Relaxed structures from a DFT study of the aqueous equilibrium [BiF4(H2O)]⁻ + F⁻ ⇌ [BiF5]²⁻ + H2O

They can include metastable forms and fragments. Learned potentials proposed many of the starting structures.

A dissolved species (1 Bi and 5 F atoms, charge -2, singlet), relaxed in B3LYP-D4 in a continuum of water:
6
pbc="F F F"
Bi -0.068 -0.536 0.022
F 1.285 -0.498 -1.787
F 1.761 -0.438 1.346
F -1.351 -0.023 1.81
F 0.197 1.582 -0.063
F -1.825 -0.087 -1.328

A dissolved species with 12 outer waters (1 Bi, 5 F, 24 H and 12 O atoms, charge -2, singlet), relaxed in B3LYP-D4 in a continuum of water:
42
pbc="F F F"
Bi -1.401 1.019 -1.416
F -0.126 0.32 0.162
F -1.011 -1.129 -2.141
F -1.453 2.86 -0.166
F 0.586 1.726 -2.259
F -2.996 0.251 -0.004
O -5.421 1.245 -0.566
H -4.543 0.855 -0.349
H -5.979 0.484 -0.782
O 3.785 1.931 0.063
H 3.294 2.661 -0.382
H 3.164 1.664 0.781
O 1.598 -0.718 3.665
H 1.128 -0.521 4.49
H 0.929 -1.174 3.089
O 0.555 3.862 1.262
H 0.978 3.066 1.647
H -0.234 3.505 0.788
O -3.68 -2.274 0.669
H -3.444 -1.342 0.469
H -3.1 -2.785 0.065
O 0.601 -3.738 0.161
H -0.284 -3.816 -0.26
H 1.089 -3.17 -0.482
O 2.015 3.76 -1.128
H 1.529 3.914 -0.284
H 1.482 3.068 -1.58
O -0.217 -1.772 1.931
H 0.11 -2.518 1.371
H -0.287 -1.025 1.301
O 1.512 -2.1 -1.876
H 2.086 -1.298 -1.837
H 0.609 -1.737 -2.015
O 1.734 1.362 1.835
H 1.087 0.984 1.201
H 1.749 0.714 2.578
O -1.861 -3.426 -1.137
H -1.583 -2.58 -1.571
H -2.172 -3.999 -1.854
O 2.86 0.298 -2.02
H 3.281 0.759 -1.257
H 2.032 0.811 -2.164

A dissolved species with 12 outer waters (1 Bi, 5 F, 28 H and 14 O atoms, charge -2, singlet), relaxed in B3LYP-D4 in a continuum of water:
48
pbc="F F F"
Bi 0.373 0.29 0.826
F 0.051 1.132 2.91
F -0.877 -1.501 1.503
F 0.753 -0.841 -1.187
F -1.751 0.839 0.085
F 2.653 1.077 0.403
O 1.886 -1.309 2.1
O 0.333 2.915 0.239
H 2.092 -2.106 1.545
H 2.739 -0.856 2.296
H -0.464 3.251 -0.236
H 1.067 3.055 -0.397
O -1.782 3.922 -1.291
H -1.446 4.639 -1.85
H -1.835 3.134 -1.884
O -3.35 -2.336 1.951
H -3.334 -3.278 1.724
H -2.414 -2.035 1.84
O 2.482 2.726 -1.548
H 3.255 3.295 -1.675
H 2.717 2.081 -0.822
O -3.987 -0.585 -0.143
H -3.897 -1.282 0.544
H -3.182 -0.029 -0.009
O -0.816 -2.646 -2.317
H -1.664 -2.165 -2.469
H -0.213 -1.953 -1.952
O -0.477 -3.797 0.184
H -0.655 -2.986 0.714
H -0.679 -3.51 -0.738
O -3.108 -1.102 -2.726
H -2.663 -0.233 -2.834
H -3.502 -1.035 -1.824
O 0.884 0.999 -3.099
H 1.462 1.683 -2.7
H 0.9 0.268 -2.434
O -1.785 1.434 -2.497
H -1.769 1.179 -1.542
H -0.845 1.332 -2.785
O 3.976 0.451 2.577
H 3.599 0.787 1.725
H 3.438 0.91 3.263
O 2.185 1.619 4.368
H 2.261 2.581 4.455
H 1.359 1.473 3.837
O 2.215 -3.505 0.521
H 2.559 -4.28 0.99
H 1.255 -3.704 0.36
